Relaxed crystal structures

Cs2ZnRu(CN)6 (Fm-3m), relaxed in r2SCAN+rVV10:
{"group": "Fm-3m", "cell": {"a": 10.559}, "sites": [["Cs", "8c", 0.25, 0.25, 0.25], ["Zn", "4a", 0, 0, 0], ["Ru", "4b", 0.5, 0.5, 0.5], ["C", "24e", 0.3101, 0, 0], ["N", "24e", 0.1996, 0, 0]]}

Cs2LiIr(CN)6 (Fm-3m), relaxed in r2SCAN+rVV10:
{"group": "Fm-3m", "cell": {"a": 10.633}, "sites": [["Cs", "8c", 0.25, 0.25, 0.25], ["Li", "4a", 0, 0, 0], ["Ir", "4b", 0.5, 0.5, 0.5], ["C", "24e", 0.3116, 0, 0], ["N", "24e", 0.2024, 0, 0]]}

Cs2LiCo(CN)6 (Fm-3m), no spin, relaxed in r2SCAN+rVV10:
{"group": "Fm-3m", "cell": {"a": 10.374}, "sites": [["Cs", "8c", 0.25, 0.25, 0.25], ["Li", "4a", 0, 0, 0], ["Co", "4b", 0.5, 0.5, 0.5], ["C", "24e", 0.3204, 0, 0], ["N", "24e", 0.2084, 0, 0]]}

Cs2CdFe(CN)6 (Fm-3m), relaxed in r2SCAN+rVV10:
{"group": "Fm-3m", "cell": {"a": 10.664}, "sites": [["Cs", "8c", 0.25, 0.25, 0.25], ["Cd", "4a", 0, 0, 0], ["Fe", "4b", 0.5, 0.5, 0.5], ["C", "24e", 0.3249, 0, 0], ["N", "24e", 0.2154, 0, 0]]}

Cs2HgFe(CN)6 (Fm-3m), no spin, relaxed in r2SCAN+rVV10:
{"group": "Fm-3m", "cell": {"a": 10.765}, "sites": [["Cs", "8c", 0.25, 0.25, 0.25], ["Hg", "4a", 0, 0, 0], ["Fe", "4b", 0.5, 0.5, 0.5], ["C", "24e", 0.3266, 0, 0], ["N", "24e", 0.2181, 0, 0]]}

Cs2NaCo(CN)6 (Fm-3m), relaxed in r2SCAN+rVV10:
{"group": "Fm-3m", "cell": {"a": 10.782}, "sites": [["Cs", "8c", 0.25, 0.25, 0.25], ["Na", "4a", 0, 0, 0], ["Co", "4b", 0.5, 0.5, 0.5], ["C", "24e", 0.3275, 0, 0], ["N", "24e", 0.2197, 0, 0]]}

K2NaCo(CN)6 (Fm-3m), no spin, relaxed in r2SCAN+rVV10:
{"group": "Fm-3m", "cell": {"a": 10.753}, "sites": [["K", "8c", 0.25, 0.25, 0.25], ["Na", "4a", 0, 0, 0], ["Co", "4b", 0.5, 0.5, 0.5], ["C", "24e", 0.3272, 0, 0], ["N", "24e", 0.2192, 0, 0]]}

Fr2LiIr(CN)6 (Fm-3m), relaxed in r2SCAN+rVV10:
{"group": "Fm-3m", "cell": {"a": 10.651}, "sites": [["Fr", "8c", 0.25, 0.25, 0.25], ["Li", "4a", 0, 0, 0], ["Ir", "4b", 0.5, 0.5, 0.5], ["C", "24e", 0.3118, 0, 0], ["N", "24e", 0.2027, 0, 0]]}

Fr2CuIr(CN)6 (Fm-3m), relaxed in r2SCAN+rVV10:
{"group": "Fm-3m", "cell": {"a": 10.673}, "sites": [["Fr", "8c", 0.25, 0.25, 0.25], ["Cu", "4a", 0, 0, 0], ["Ir", "4b", 0.5, 0.5, 0.5], ["C", "24e", 0.3121, 0, 0], ["N", "24e", 0.203, 0, 0]]}

Cs2LiFe(CN)6 (Fm-3m), relaxed in r2SCAN+rVV10:
{"group": "Fm-3m", "cell": {"a": 10.441}, "sites": [["Cs", "8c", 0.25, 0.25, 0.25], ["Li", "4a", 0, 0, 0], ["Fe", "4b", 0.5, 0.5, 0.5], ["C", "24e", 0.3179, 0, 0], ["N", "24e", 0.2065, 0, 0]]}

Fr2LiOs(CN)6 (Fm-3m), relaxed in r2SCAN+rVV10:
{"group": "Fm-3m", "cell": {"a": 10.667}, "sites": [["Fr", "8c", 0.25, 0.25, 0.25], ["Li", "4a", 0, 0, 0], ["Os", "4b", 0.5, 0.5, 0.5], ["C", "24e", 0.3104, 0, 0], ["N", "24e", 0.201, 0, 0]]}

Fr2BeOs(CN)6 (Fm-3m), relaxed in r2SCAN+rVV10:
{"group": "Fm-3m", "cell": {"a": 10.183}, "sites": [["Fr", "8c", 0.25, 0.25, 0.25], ["Be", "4a", 0, 0, 0], ["Os", "4b", 0.5, 0.5, 0.5], ["C", "24e", 0.3017, 0, 0], ["N", "24e", 0.187, 0, 0]]}
